Relaxed point defects in Na6SeS5 (P31m)

Each is one defect in a periodic cell, named by the atoms that it adds and removes. Nearby atoms may have rearranged, and its site needn't be the most stable one. Unless it was free, the lattice is the bulk crystal's, which may come from another functional.

One interstitial S atom (Na36S31Se6, charge +1, atomic moments summing to 0.6 μB), relaxed in r2SCAN+rVV10:
73
Lattice="-11.4175 -6.5919 0 0 -13.1838 0 -7.6117 0 10.7717" pbc="T T T"
Se -3.698 -6.54 1.015
Se -7.612 -13.099 1.091
Se -11.433 -6.567 1.092
S -11.416 -15.353 1.641
S -3.825 -10.96 1.626
S -7.081 -7.264 1.621
S -3.81 -2.189 1.624
S -11.41 -10.953 1.669
S -7.611 -4.236 1.668
S -7.652 -9.162 1.995
Na -12.642 -17.642 2.718
Na -8.859 -15.21 2.723
Na -12.815 -13.174 2.734
Na -5.181 -13.18 2.714
Na -12.648 -8.67 2.717
Na -4.912 -8.65 2.741
Na -5.016 -4.508 2.687
Na -9.025 -11.476 2.931
Na -9.212 -6.344 2.877
S -11.426 -15.357 3.782
S -11.526 -10.994 3.811
S -3.809 -10.968 3.764
S -7.628 -4.311 3.784
S -3.808 -2.203 3.764
S -7.799 -9.245 4.044
S -7.519 -13.344 4.243
S -3.837 -6.594 4.204
S -11.519 -6.575 4.251
Na -6.534 -6.599 5.333
Na -13.841 -15.524 5.37
Na -13.899 -10.803 5.367
Na -14.189 -6.611 5.362
Na -10.049 -4.14 5.429
Na -6.206 -2.387 5.39
Na -10.393 -13.194 5.46
Na -6.145 -10.937 5.462
Na -10.198 -8.985 5.455
Se -15.206 -13.162 6.46
Se -7.646 -13.163 6.495
Se -11.429 -6.548 6.499
S -15.175 -17.557 6.989
S -11.394 -15.332 7.026
S -11.408 -10.997 7.037
S -15.211 -8.801 7.027
S -7.576 -8.767 7.047
S -7.583 -4.364 7.02
Na -12.569 -4.39 8.05
Na -16.417 -15.223 8.094
Na -12.806 -13.164 8.11
Na -16.406 -11.08 8.106
Na -8.795 -11.067 8.12
Na -12.574 -8.709 8.072
Na -16.607 -6.573 8.087
Na -8.904 -6.561 8.071
Na -8.791 -2.069 8.117
S -15.201 -17.477 9.12
S -11.379 -15.331 9.167
S -11.378 -10.98 9.177
S -7.581 -8.778 9.186
S -15.153 -8.734 9.169
S -7.565 -4.359 9.163
S -11.25 -6.545 9.541
S -15.215 -13.163 9.607
S -7.54 -13.178 9.609
Na -13.905 -6.426 10.099
Na -17.967 -13.157 10.75
Na -13.788 -10.856 10.682
Na -17.652 -8.923 10.743
Na -17.631 -17.393 10.752
Na -13.822 -15.468 10.757
Na -10.337 -13.171 10.761
Na -9.997 -8.97 10.755
Na -9.979 -4.139 10.752

Na in place of one Se atom (Na37S30Se5, charge +1), loosely relaxed in r2SCAN+rVV10:
72
Lattice="-11.4175 -6.5919 0 0 -13.1838 0 -7.6117 0 10.7717" pbc="T T T"
Se -3.808 -6.588 0.938
Se -7.613 -13.187 1.04
Na -11.268 -6.575 1.425
S -11.41 -15.489 1.641
S -3.739 -11.041 1.646
S -11.408 -10.891 1.641
S -7.726 -4.451 1.649
S -3.738 -2.145 1.644
S -7.722 -8.74 1.65
Na -8.805 -15.245 2.702
Na -12.808 -13.185 2.663
Na -5.233 -13.184 2.704
Na -8.805 -11.125 2.703
Na -5.018 -8.685 2.664
Na -5.019 -4.498 2.665
Na -12.76 -17.469 2.993
Na -12.757 -8.899 2.983
Na -8.722 -6.595 3.064
S -11.389 -15.323 3.783
S -11.391 -11.046 3.783
S -3.88 -10.982 3.789
S -7.571 -8.86 3.79
S -7.573 -4.325 3.789
S -3.877 -2.201 3.788
S -11.426 -6.595 3.913
S -3.809 -6.594 4.126
S -7.615 -13.184 4.209
Na -13.873 -15.525 5.41
Na -10.292 -13.185 5.389
Na -6.272 -10.871 5.392
Na -13.872 -10.844 5.409
Na -9.974 -9.102 5.418
Na -14.3 -6.593 5.414
Na -6.499 -6.594 5.423
Na -9.973 -4.083 5.419
Na -6.27 -2.316 5.392
Se -11.411 -6.589 6.182
Se -15.218 -13.183 6.399
Se -7.613 -13.185 6.512
S -15.219 -17.588 7.011
S -11.415 -15.389 7.011
S -11.414 -10.983 7.011
S -15.219 -8.783 7.011
S -7.617 -8.789 7.007
S -7.618 -4.4 7.006
Na -12.625 -8.684 8.039
Na -9.006 -6.592 8.041
Na -12.623 -4.503 8.042
Na -16.424 -15.264 8.057
Na -12.818 -13.185 8.064
Na -16.426 -11.101 8.056
Na -8.789 -11.147 8.161
Na -16.678 -6.592 8.164
Na -8.79 -2.038 8.16
S -15.191 -17.563 9.15
S -11.441 -15.397 9.149
S -11.442 -10.971 9.15
S -15.194 -8.802 9.149
S -7.618 -8.752 9.145
S -7.62 -4.429 9.144
S -11.42 -6.599 9.434
S -15.229 -13.181 9.538
S -7.616 -13.184 9.731
Na -17.616 -17.31 10.536
Na -17.619 -9.057 10.541
Na -10.42 -13.184 10.572
Na -13.858 -15.55 10.716
Na -17.954 -13.184 10.713
Na -13.861 -10.82 10.714
Na -10.044 -8.979 10.709
Na -14.177 -6.593 10.711
Na -10.042 -4.204 10.71

Na in place of one Se atom (Na37S30Se5, charge -1), loosely relaxed in r2SCAN+rVV10:
72
Lattice="-11.4175 -6.5919 0 0 -13.1838 0 -7.6117 0 10.7717" pbc="T T T"
Na -2.667 -13.184 0.01
Se -7.656 -13.185 1.201
Se -3.873 -6.584 1.271
S -11.46 -15.399 1.546
S -11.457 -10.957 1.536
S -3.832 -11.023 1.605
S -7.784 -8.719 1.594
Na -9.656 -6.604 1.64
S -7.795 -4.487 1.591
S -3.836 -2.151 1.603
Na -12.668 -17.659 2.628
Na -12.777 -13.175 2.579
Na -5.131 -8.757 2.604
Na -12.67 -8.7 2.627
Na -5.137 -4.414 2.602
Na -8.857 -15.249 2.713
Na -8.85 -11.109 2.719
Na -5.269 -13.183 2.755
S -11.476 -15.336 3.689
S -11.47 -11.012 3.68
S -3.846 -10.974 3.75
S -7.683 -8.784 3.732
S -11.412 -6.585 3.725
S -3.827 -6.587 3.676
S -7.681 -4.361 3.725
S -3.84 -2.196 3.749
S -7.669 -13.176 4.358
Na -8.935 -6.569 4.765
Na -13.981 -15.381 5.25
Na -13.99 -10.99 5.252
Na -14.07 -6.593 5.29
Na -6.089 -6.619 5.29
Na -10.344 -13.183 5.402
Na -6.289 -10.859 5.395
Na -10.213 -9.13 5.372
Na -10.228 -4.04 5.37
Na -6.292 -2.333 5.384
Se -11.397 -6.593 6.456
Se -15.119 -13.191 6.647
Se -7.621 -13.19 6.657
S -7.636 -8.752 6.883
S -7.65 -4.464 6.859
S -15.276 -17.626 6.989
S -11.406 -15.332 7.025
S -11.389 -11.038 7.024
S -15.274 -8.776 6.983
Na -16.399 -15.239 8.031
Na -16.405 -11.143 8.025
Na -12.678 -8.768 7.96
Na -12.679 -4.429 7.966
Na -8.969 -6.6 8.053
Na -12.815 -13.184 8.154
Na -8.772 -11.209 8.309
Na -16.698 -6.594 8.274
Na -8.776 -1.979 8.307
S -7.627 -8.77 9.026
S -11.45 -6.6 9.017
S -7.624 -4.415 9.004
S -15.223 -17.546 9.132
S -15.226 -8.819 9.126
S -11.398 -15.385 9.165
S -11.404 -10.995 9.164
S -15.239 -13.185 9.589
S -7.53 -13.185 10.158
Na -17.695 -17.278 10.588
Na -17.691 -9.094 10.579
Na -10.204 -8.768 10.615
Na -13.977 -6.594 10.584
Na -10.193 -4.426 10.59
Na -13.918 -15.48 10.711
Na -17.896 -13.183 10.681
Na -13.926 -10.887 10.717

Na in place of one Se atom (Na37S30Se5, charge -3), loosely relaxed in r2SCAN+rVV10:
72
Lattice="-11.4175 -6.5919 0 0 -13.1838 0 -7.6117 0 10.7717" pbc="T T T"
S -11.488 -10.987 0.988
Se -7.67 -13.186 1.238
S -7.852 -4.515 1.225
Na -9.965 -6.488 1.255
Se -3.886 -6.591 1.369
S -11.493 -15.407 1.558
S -3.82 -11.033 1.572
S -7.861 -8.64 1.626
S -3.811 -2.181 1.618
Na -12.697 -17.658 2.692
Na -12.697 -12.991 2.672
Na -9.112 -11.151 2.731
Na -12.546 -8.918 2.729
Na -5.078 -8.809 2.669
Na -5.274 -4.424 2.704
Na -8.768 -15.427 2.764
Na -5.229 -13.165 2.755
Na -8.555 -6.503 3.454
S -11.275 -6.587 3.602
S -11.44 -15.358 3.694
S -7.616 -8.965 3.729
S -3.81 -11.011 3.769
S -3.859 -6.596 3.8
S -3.791 -2.194 3.758
S -11.46 -11.014 4.073
S -7.633 -13.202 4.335
S -7.539 -4.277 4.397
Na -14.01 -15.454 5.327
Na -10.205 -8.927 5.339
Na -14.028 -6.516 5.337
Na -10.289 -4.299 5.299
Na -10.341 -13.136 5.417
Na -13.892 -10.981 5.351
Na -6.206 -10.925 5.4
Na -6.207 -6.68 5.45
Na -6.132 -2.143 5.445
S -7.579 -4.328 6.54
Se -11.413 -6.58 6.642
Se -15.163 -13.178 6.672
Se -7.631 -13.182 6.661
S -15.256 -17.584 6.859
S -7.651 -8.717 6.88
S -11.399 -15.395 6.997
S -11.402 -11.002 7.027
S -15.236 -8.764 7.035
Na -12.65 -8.808 8.017
Na -8.883 -6.416 7.981
Na -16.328 -15.369 8.062
Na -12.789 -13.147 8.118
Na -16.557 -11.151 8.076
Na -12.853 -4.412 8.058
Na -8.863 -11.117 8.168
Na -16.587 -6.45 8.187
Na -8.753 -2.176 8.169
S -7.654 -8.711 9.015
S -11.46 -6.573 9.044
S -11.43 -15.385 9.135
S -15.218 -8.851 9.17
S -11.415 -10.985 9.27
S -15.287 -17.601 9.601
S -15.247 -13.204 9.631
S -7.688 -4.456 9.563
S -7.609 -13.171 9.87
Na -17.832 -17.213 10.504
Na -17.663 -8.999 10.494
Na -17.881 -13.306 10.716
Na -10.283 -13.178 10.713
Na -13.886 -10.929 10.711
Na -10.212 -8.785 10.669
Na -13.98 -6.647 10.678
Na -10.315 -4.395 10.667
Na -13.911 -15.463 10.761

Na in place of one S atom (Na37S29Se6, charge +1), relaxed in r2SCAN+rVV10:
72
Lattice="-11.4175 -6.5919 0 0 -13.1838 0 -7.6117 0 10.7717" pbc="T T T"
Se -7.808 -13.349 1.099
Se -3.598 -6.655 1.084
Se -11.474 -6.343 1.088
Na -11.301 -15.451 1.216
S -11.406 -11 1.6
S -3.805 -10.96 1.606
S -7.655 -4.391 1.604
S -3.813 -2.194 1.637
S -7.615 -8.788 1.712
Na -5.188 -13.182 2.671
Na -8.795 -11.115 2.746
Na -12.636 -8.692 2.669
Na -5.008 -8.641 2.745
Na -9.048 -6.601 2.742
Na -5.023 -4.492 2.672
Na -12.688 -17.734 3.014
Na -8.732 -15.288 3.044
Na -12.829 -13.126 2.978
S -11.416 -15.382 3.748
S -11.38 -10.971 3.741
S -3.852 -10.953 3.746
S -7.616 -4.447 3.744
S -3.809 -2.197 3.779
S -7.617 -8.783 3.858
S -7.475 -13.128 4.202
S -11.449 -6.73 4.193
S -3.901 -6.502 4.203
Na -13.763 -15.56 5.379
Na -10.419 -13.256 5.381
Na -13.884 -10.8 5.354
Na -6.228 -10.803 5.371
Na -10.061 -8.983 5.366
Na -14.155 -6.627 5.358
Na -6.552 -6.577 5.368
Na -10.087 -4.132 5.381
Na -6.21 -2.349 5.363
Se -15.233 -13.245 6.465
Se -7.672 -13.145 6.461
Se -11.36 -6.562 6.454
S -15.201 -17.609 6.937
S -11.456 -10.993 6.942
S -7.604 -4.357 6.937
S -15.223 -8.79 7.022
S -11.421 -15.38 7.077
S -7.609 -8.792 7.288
Na -16.421 -11.068 8.014
Na -12.651 -8.68 8.014
Na -16.604 -6.617 8.006
Na -16.361 -15.291 8.116
Na -12.825 -13.236 8.087
Na -8.871 -11.143 8.116
Na -9.025 -6.528 8.109
Na -12.572 -4.486 8.08
Na -8.861 -2.056 8.084
S -15.121 -17.597 9.07
S -11.484 -11.055 9.077
S -7.647 -4.302 9.072
S -11.42 -15.378 9.234
S -15.227 -8.785 9.167
S -7.614 -8.79 9.42
S -7.571 -13.23 9.602
S -15.214 -13.122 9.612
S -11.477 -6.613 9.597
Na -17.399 -17.738 10.467
Na -17.835 -12.813 10.496
Na -10.424 -9.027 10.503
Na -13.84 -15.572 10.762
Na -10.381 -13.186 10.763
Na -13.904 -10.835 10.753
Na -17.661 -8.911 10.752
Na -14.11 -6.617 10.751
Na -10.045 -4.19 10.762

Na in place of one S atom (Na37S29Se6, charge -1), relaxed in r2SCAN+rVV10:
72
Lattice="-11.4175 -6.5919 0 0 -13.1838 0 -7.6117 0 10.7717" pbc="T T T"
Na -10.162 -8.752 0.027
Na -6.481 -6.602 0.008
Se -3.784 -6.595 1.092
Se -7.541 -13.198 1.304
S -11.257 -15.184 1.559
S -11.351 -11.026 1.611
S -3.878 -10.974 1.605
Se -11.431 -6.522 1.626
S -7.559 -4.414 1.632
S -7.601 -8.788 1.651
S -3.764 -2.225 1.659
Na -12.718 -17.252 1.982
Na -12.592 -8.855 2.607
Na -8.749 -15.321 2.701
Na -12.788 -13.187 2.719
Na -5.095 -13.209 2.703
Na -8.773 -11.078 2.704
Na -4.992 -8.686 2.728
Na -8.913 -6.593 2.735
Na -4.958 -4.504 2.742
S -11.378 -15.487 3.687
S -3.573 -11.06 3.733
S -11.353 -11.028 3.76
S -7.579 -8.791 3.798
S -7.556 -4.422 3.778
S -3.644 -2.162 3.804
S -7.523 -13.198 3.925
Na -12.59 -5.919 3.943
S -3.77 -6.613 4.185
Na -10.111 -13.228 5.322
Na -13.833 -15.519 5.361
Na -6.358 -10.987 5.394
Na -13.835 -10.887 5.399
Na -10.034 -9.003 5.439
Na -6.465 -6.611 5.391
Na -6.342 -2.236 5.381
Na -9.978 -4.207 5.461
Na -14.485 -6.719 5.794
Se -11.475 -6.633 6.232
Se -15.191 -13.219 6.511
Se -7.6 -13.21 6.869
S -15.288 -17.564 7.017
S -11.409 -15.381 6.995
S -11.432 -10.993 7.027
S -7.616 -8.771 7.024
S -7.608 -4.441 7.019
S -15.307 -8.923 7.096
Na -12.61 -8.635 8.04
Na -9.117 -6.598 8
Na -12.589 -4.572 8.003
Na -16.436 -15.261 8.14
Na -12.792 -13.196 8.127
Na -16.444 -11.18 8.149
Na -8.857 -11.033 8.104
Na -8.851 -2.198 8.121
Na -16.559 -6.631 8.223
S -11.42 -15.428 9.141
S -15.189 -17.599 9.158
S -11.4 -10.98 9.173
S -15.205 -8.815 9.23
S -7.63 -8.808 9.17
S -7.623 -4.437 9.162
S -7.63 -13.2 9.254
S -15.192 -13.21 9.501
S -11.446 -6.573 9.563
Na -10.117 -8.81 10.536
Na -17.69 -17.614 10.727
Na -13.898 -15.459 10.733
Na -10.121 -13.242 10.72
Na -17.755 -13.133 10.722
Na -13.941 -10.939 10.732
Na -10.051 -4.286 10.717

Na in place of one S atom (Na37S29Se6, charge -3), loosely relaxed in r2SCAN+rVV10:
72
Lattice="-11.4175 -6.5919 0 0 -13.1838 0 -7.6117 0 10.7717" pbc="T T T"
Na -10.127 -17.66 0.016
Na -10.139 -8.755 0.042
Na -6.467 -6.613 0.019
S -3.793 -2.202 0.881
S -11.349 -15.284 1.116
Se -3.783 -6.563 1.101
Se -7.528 -13.19 1.383
S -11.323 -11.09 1.562
S -7.554 -8.775 1.562
S -7.575 -4.367 1.632
S -3.748 -10.984 1.662
Se -11.43 -6.598 1.679
Na -12.903 -9.075 2.321
Na -12.491 -17.236 2.519
Na -4.969 -13.377 2.633
Na -8.957 -15.299 2.702
Na -12.694 -13.322 2.709
Na -8.75 -10.996 2.682
Na -4.999 -8.681 2.717
Na -8.86 -6.616 2.711
Na -4.84 -4.246 2.702
S -11.361 -10.987 3.702
S -3.533 -11.08 3.79
S -7.566 -8.774 3.784
S -7.544 -4.374 3.77
S -7.503 -13.172 3.883
Na -12.983 -6.705 3.858
S -3.593 -2.072 4.04
S -3.758 -6.567 4.155
S -11.346 -15.362 4.276
Na -10.04 -13.041 5.325
Na -13.991 -15.494 5.388
Na -6.403 -10.907 5.39
Na -13.865 -10.784 5.409
Na -10.012 -8.929 5.375
Na -6.454 -6.643 5.356
Na -9.953 -4.366 5.401
Na -6.187 -2.193 5.358
Na -14.554 -6.632 5.928
Se -11.537 -6.579 6.198
S -11.393 -15.352 6.419
Se -15.181 -13.16 6.528
S -7.623 -8.774 6.735
Se -7.592 -13.201 6.892
S -11.397 -11.002 7.007
S -7.614 -4.419 6.995
S -15.321 -17.481 7.074
S -15.249 -8.863 7.175
Na -12.607 -8.629 8.019
Na -9.012 -6.769 7.982
Na -12.531 -4.456 7.989
Na -9.02 -2.179 8.05
Na -16.657 -15.21 8.103
Na -12.713 -13.315 8.075
Na -16.434 -11.122 8.141
Na -8.74 -10.831 8.112
Na -16.563 -6.653 8.292
S -11.39 -10.986 9.145
S -7.622 -4.382 9.131
S -15.216 -17.611 9.201
S -7.654 -13.187 9.253
S -15.241 -8.832 9.346
S -15.185 -13.205 9.436
S -11.438 -15.442 9.484
S -11.432 -6.603 9.55
S -7.598 -8.755 9.65
Na -10.001 -4.428 10.582
Na -14.056 -15.45 10.674
Na -17.692 -13.097 10.7
Na -10.048 -13.078 10.718
Na -13.924 -10.954 10.725
Na -10.156 -8.895 10.7

Se in place of one Na atom (Na35S30Se7, charge +1), loosely relaxed in r2SCAN+rVV10:
72
Lattice="-11.4175 -6.5919 0 0 -13.1838 0 -7.6117 0 10.7717" pbc="T T T"
Na -6.22 -15.575 0.004
Na -9.954 -17.354 0.074
Na -6.776 -6.543 0.157
Se -3.942 -6.626 0.879
Se -7.597 -13.176 1.08
Se -11.67 -6.435 1.227
S -11.405 -15.302 1.595
S -11.445 -10.999 1.635
S -3.851 -10.992 1.633
S -7.597 -4.301 1.649
S -7.634 -8.913 1.688
S -3.76 -2.206 1.656
Na -12.878 -13.16 2.632
Na -12.754 -17.389 2.689
Na -8.777 -15.213 2.724
Na -5.207 -13.21 2.74
Na -8.861 -11.166 2.726
Na -4.943 -8.645 2.672
Na -4.988 -4.468 2.667
Na -12.58 -8.728 2.778
Se -9.723 -7.331 2.789
S -11.393 -15.262 3.741
S -11.422 -11.023 3.779
S -3.838 -10.964 3.779
S -7.59 -8.72 3.759
S -7.503 -4.256 3.776
S -3.713 -2.147 3.8
S -3.781 -6.565 4.12
S -11.131 -6.027 4.109
S -7.569 -13.101 4.307
Na -6.571 -6.478 5.259
Na -9.823 -3.944 5.35
Na -13.844 -15.521 5.376
Na -10.338 -13.186 5.4
Na -13.855 -10.825 5.376
Na -9.954 -9.246 5.449
Na -14.312 -6.592 5.44
Na -6.181 -2.353 5.386
Na -6.198 -10.859 5.456
Se -11.453 -6.814 6.149
Se -15.276 -13.191 6.393
Se -7.611 -13.235 6.579
S -15.185 -17.594 7.015
S -11.416 -15.436 7.004
S -7.582 -8.867 6.976
S -7.605 -4.408 7.023
S -11.423 -11.049 7.054
S -15.224 -8.81 7.097
Na -8.937 -6.63 7.977
Na -12.582 -4.576 8.045
Na -16.383 -15.285 8.088
Na -12.82 -13.237 8.056
Na -16.415 -11.115 8.096
Na -8.773 -11.148 8.191
Na -12.635 -8.751 8.157
Na -16.566 -6.581 8.154
Na -8.816 -2.129 8.177
S -11.404 -15.411 9.148
S -7.551 -8.826 9.12
S -15.171 -17.579 9.158
S -11.364 -11.026 9.193
S -15.201 -8.788 9.244
S -7.583 -4.423 9.163
S -11.288 -6.61 9.382
S -15.17 -13.176 9.574
S -7.482 -13.237 9.803
Na -17.935 -13.188 10.722
Na -13.821 -10.88 10.711
Na -10.009 -8.923 10.661
Na -10.052 -4.266 10.713
Na -10.535 -13.236 10.77
Na -17.663 -9.08 10.753

Se in place of one Na atom (Na35S30Se7, charge +3), loosely relaxed in r2SCAN+rVV10:
72
Lattice="-11.4175 -6.5919 0 0 -13.1838 0 -7.6117 0 10.7717" pbc="T T T"
Na -2.796 -13.195 0.013
Na -2.449 -8.993 0.006
Na -2.465 -4.2 0.02
Se -7.52 -13.154 0.845
Se -11.481 -6.582 1.041
Se -3.757 -6.58 1.214
S -11.355 -15.398 1.493
S -11.339 -10.949 1.522
S -3.793 -10.991 1.647
S -3.804 -2.219 1.661
S -7.547 -8.694 1.842
S -7.559 -4.453 1.795
Na -8.793 -15.183 2.584
Na -12.615 -13.169 2.564
Na -8.79 -11.165 2.613
Na -12.611 -17.701 2.677
Na -5.166 -13.201 2.673
Na -12.622 -8.668 2.675
Na -9.135 -6.57 2.663
Na -4.837 -8.698 2.767
Na -4.885 -4.517 2.802
S -11.348 -15.406 3.636
S -11.351 -10.957 3.666
S -3.763 -11.035 3.79
S -3.782 -2.2 3.805
S -7.413 -8.759 3.909
S -7.514 -4.423 3.873
S -7.591 -13.187 4.115
S -11.361 -6.61 4.229
S -3.529 -6.654 4.393
Na -13.74 -15.72 5.327
Na -10.357 -13.189 5.313
Na -13.761 -10.694 5.334
Na -6.101 -10.936 5.392
Na -10.207 -8.986 5.374
Na -14.149 -6.607 5.398
Se -7.199 -6.619 5.407
Na -10.168 -4.197 5.362
Na -6.121 -2.298 5.41
Se -4.809 -6.484 6.133
Se -7.598 -13.194 6.39
Se -11.455 -6.573 6.5
S -7.743 -8.848 6.949
S -11.471 -15.346 6.991
S -11.481 -11.031 6.995
S -7.687 -4.356 6.993
S -15.204 -17.551 7.105
S -15.189 -8.804 7.136
Na -16.436 -15.359 8.125
Na -12.802 -13.192 8.144
Na -8.904 -11.234 8.097
Na -16.583 -6.592 8.132
Na -8.897 -1.986 8.097
Na -16.455 -10.94 8.229
Na -12.594 -8.675 8.15
Na -9.137 -6.591 8.16
Na -12.609 -4.507 8.156
S -7.629 -8.802 9.025
S -11.426 -15.384 9.137
S -11.425 -10.996 9.139
S -7.661 -4.398 9.08
S -15.202 -17.59 9.252
S -15.31 -13.186 9.345
S -15.186 -8.747 9.286
S -7.574 -13.196 9.549
S -11.389 -6.613 9.712
Na -17.671 -17.469 10.71
Na -13.778 -15.579 10.741
Na -17.917 -13.178 10.698
Na -17.683 -8.891 10.736
Na -13.754 -10.756 10.751
Na -14.056 -6.574 10.752

Se in place of one Na atom (Na35S30Se7, charge -1), loosely relaxed in r2SCAN+rVV10:
72
Lattice="-11.4175 -6.5919 0 0 -13.1838 0 -7.6117 0 10.7717" pbc="T T T"
Na -6.218 -15.573 0.023
Na -2.592 -8.964 0.025
Na -2.508 -4.248 0.039
Na -2.815 -13.191 0.053
S -11.424 -15.408 1.043
Se -7.619 -13.252 1.1
Se -3.852 -6.592 1.139
Se -11.524 -6.548 1.08
S -11.422 -10.986 1.537
S -7.663 -8.733 1.52
S -3.867 -10.956 1.639
S -7.619 -4.396 1.561
S -3.835 -2.234 1.724
Na -8.836 -11.171 2.645
Na -12.51 -17.435 2.727
Na -9.086 -15.257 2.678
Na -12.575 -13.415 2.708
Na -5.155 -13.179 2.727
Na -12.658 -8.7 2.703
Na -9.08 -6.504 2.705
Na -4.936 -8.561 2.887
Na -5.019 -4.556 2.88
S -7.593 -8.872 3.622
S -11.361 -10.973 3.679
S -7.635 -4.247 3.681
S -3.747 -10.936 3.771
S -3.795 -2.185 3.872
S -11.339 -15.401 4.159
S -7.509 -13.078 4.228
S -11.444 -6.65 4.206
S -3.492 -6.51 4.196
Na -6.138 -10.825 5.323
Na -10.073 -8.93 5.284
Se -7.459 -6.907 5.284
Na -6.261 -2.285 5.309
Na -13.719 -15.546 5.446
Na -13.79 -10.834 5.363
Na -14.136 -6.566 5.354
Na -10.048 -4.239 5.397
Na -10.407 -13.211 5.457
Se -15.158 -13.267 6.444
Se -7.674 -13.092 6.495
Se -11.442 -6.583 6.478
S -7.567 -8.693 6.598
S -7.543 -4.511 6.864
S -15.229 -17.586 6.99
S -11.393 -10.951 7.006
S -15.256 -8.804 7.006
S -11.361 -15.408 7.091
Na -16.383 -11.153 7.957
Na -16.568 -15.223 8.092
Na -12.771 -13.249 8.106
Na -12.644 -8.684 8.089
Na -16.577 -6.582 8.062
Na -12.59 -4.448 8.133
Na -8.868 -2.077 8.145
Na -8.767 -10.958 8.203
Na -9.005 -6.807 8.171
S -7.632 -4.469 8.977
S -15.208 -17.524 9.125
S -11.398 -10.996 9.146
S -15.22 -8.797 9.15
S -11.394 -15.378 9.353
S -7.503 -13.24 9.587
S -15.195 -13.106 9.6
S -7.615 -8.786 9.645
S -11.436 -6.608 9.624
Na -17.574 -17.512 10.722
Na -17.888 -13.089 10.698
Na -13.86 -10.818 10.735
Na -17.681 -8.961 10.7
Na -14.136 -6.559 10.711

Se in place of one Na atom (Na35S30Se7, charge -3), loosely relaxed in r2SCAN+rVV10:
72
Lattice="-11.4175 -6.5919 0 0 -13.1838 0 -7.6117 0 10.7717" pbc="T T T"
Na -9.999 -17.556 0.003
Na -6.251 -15.523 0.028
Na -2.648 -13.217 0.026
S -11.436 -15.386 1.062
Se -7.593 -13.191 1.163
Se -11.4 -6.575 1.232
S -7.588 -8.782 1.413
Se -3.774 -6.571 1.405
S -3.77 -11.023 1.58
S -7.636 -4.315 1.568
S -11.429 -10.98 1.67
S -3.811 -2.216 1.701
Na -5.024 -8.792 2.644
Na -12.474 -17.462 2.75
Na -12.53 -13.393 2.696
Na -5.181 -13.208 2.74
Na -8.849 -11.155 2.69
Na -12.647 -8.678 2.739
Na -9.102 -15.205 2.753
Na -8.914 -6.521 2.783
Na -5.126 -4.45 2.809
S -7.701 -8.866 3.552
S -3.75 -11.026 3.719
S -7.695 -4.219 3.706
S -11.408 -10.97 3.811
S -3.634 -6.535 3.766
S -3.813 -2.195 3.864
S -11.401 -6.574 4.039
S -11.432 -15.355 4.243
S -7.59 -13.127 4.227
Na -10.085 -8.782 5.246
Se -5.83 -7.601 5.235
Na -13.935 -10.941 5.289
Na -6.192 -10.809 5.277
Na -13.961 -6.582 5.325
Na -13.933 -15.448 5.37
Na -10.118 -4.281 5.42
Na -6.33 -2.312 5.372
Na -10.338 -13.185 5.475
Se -7.621 -13.093 6.541
S -7.447 -8.663 6.546
Se -15.393 -13.253 6.661
Se -11.371 -6.597 6.725
S -15.21 -17.599 6.985
S -11.456 -15.34 6.987
S -11.429 -10.996 7.022
S -15.234 -8.821 6.956
S -7.669 -4.29 7.095
Na -12.668 -8.736 8.048
Na -8.772 -6.671 8.032
Na -16.532 -11.086 8.069
Na -16.605 -6.61 8.078
Na -12.592 -4.381 8.094
Na -8.931 -2.011 8.146
Na -16.595 -15.36 8.24
Na -12.816 -13.267 8.184
Na -8.722 -10.93 8.179
S -15.204 -17.6 9.126
S -15.238 -8.821 9.105
S -11.419 -11.007 9.161
S -11.374 -6.606 9.241
S -7.667 -4.281 9.238
S -11.447 -15.352 9.353
S -15.308 -13.202 9.586
S -7.592 -13.142 9.571
S -7.6 -8.764 9.664
Na -17.896 -13.031 10.749
Na -13.892 -10.878 10.705
Na -17.705 -8.853 10.74
Na -10.235 -8.808 10.699
Na -13.957 -6.567 10.676
Na -10.165 -4.332 10.728

Se in place of one S atom (Na36S29Se7, charge -4), loosely relaxed in r2SCAN+rVV10:
72
Lattice="-11.4175 -6.5919 0 0 -13.1838 0 -7.6117 0 10.7717" pbc="T T T"
Se -11.417 -15.383 1.207
Se -7.605 -13.198 1.261
Se -11.432 -6.591 1.254
Se -3.796 -6.581 1.254
S -7.611 -8.79 1.433
S -11.422 -10.978 1.617
S -3.81 -11.001 1.617
S -7.598 -4.397 1.615
S -3.805 -2.2 1.655
Na -5.157 -13.229 2.721
Na -8.8 -11.026 2.676
Na -12.68 -8.692 2.722
Na -5.077 -8.7 2.675
Na -8.957 -6.64 2.674
Na -4.993 -4.447 2.724
Na -12.571 -17.564 2.757
Na -8.953 -15.289 2.756
Na -12.73 -13.293 2.757
S -7.611 -8.788 3.722
S -11.421 -10.982 3.757
S -3.809 -10.991 3.756
S -7.607 -4.392 3.756
S -3.805 -2.197 3.898
S -7.615 -13.179 4.05
S -11.412 -6.59 4.062
S -3.807 -6.597 4.059
S -11.419 -15.381 4.273
Na -6.347 -10.884 5.308
Na -10.056 -8.843 5.312
Na -6.432 -6.646 5.311
Na -14.021 -15.469 5.368
Na -10.188 -13.086 5.366
Na -13.922 -10.914 5.364
Na -14.035 -6.601 5.365
Na -10.039 -4.407 5.366
Na -6.298 -2.258 5.365
S -11.418 -15.383 6.507
S -7.611 -8.789 6.588
Se -15.212 -13.187 6.665
Se -7.619 -13.191 6.666
Se -11.42 -6.582 6.657
S -15.207 -17.582 6.999
S -11.425 -11 6.999
S -15.224 -8.79 6.963
S -7.617 -4.385 6.998
Na -16.666 -15.296 8.07
Na -12.687 -13.378 8.098
Na -16.447 -11.052 8.07
Na -8.721 -10.877 8.069
Na -12.651 -8.714 8.069
Na -8.869 -6.784 8.068
Na -16.572 -6.597 8.071
Na -12.517 -4.302 8.101
Na -9.047 -2.099 8.099
S -15.203 -17.563 9.136
S -11.419 -11.01 9.136
S -15.223 -8.789 9.136
S -7.634 -4.38 9.135
S -15.233 -13.183 9.42
S -7.609 -13.173 9.422
S -11.413 -6.6 9.431
S -11.418 -15.382 9.482
S -7.614 -8.788 9.644
Na -17.634 -17.617 10.702
Na -10.25 -13.235 10.749
Na -17.789 -13.055 10.703
Na -13.936 -10.921 10.702
Na -10.246 -8.884 10.705
Na -17.711 -8.839 10.703
Na -14.024 -6.608 10.704
Na -10.14 -4.282 10.749
Na -13.86 -15.442 10.75
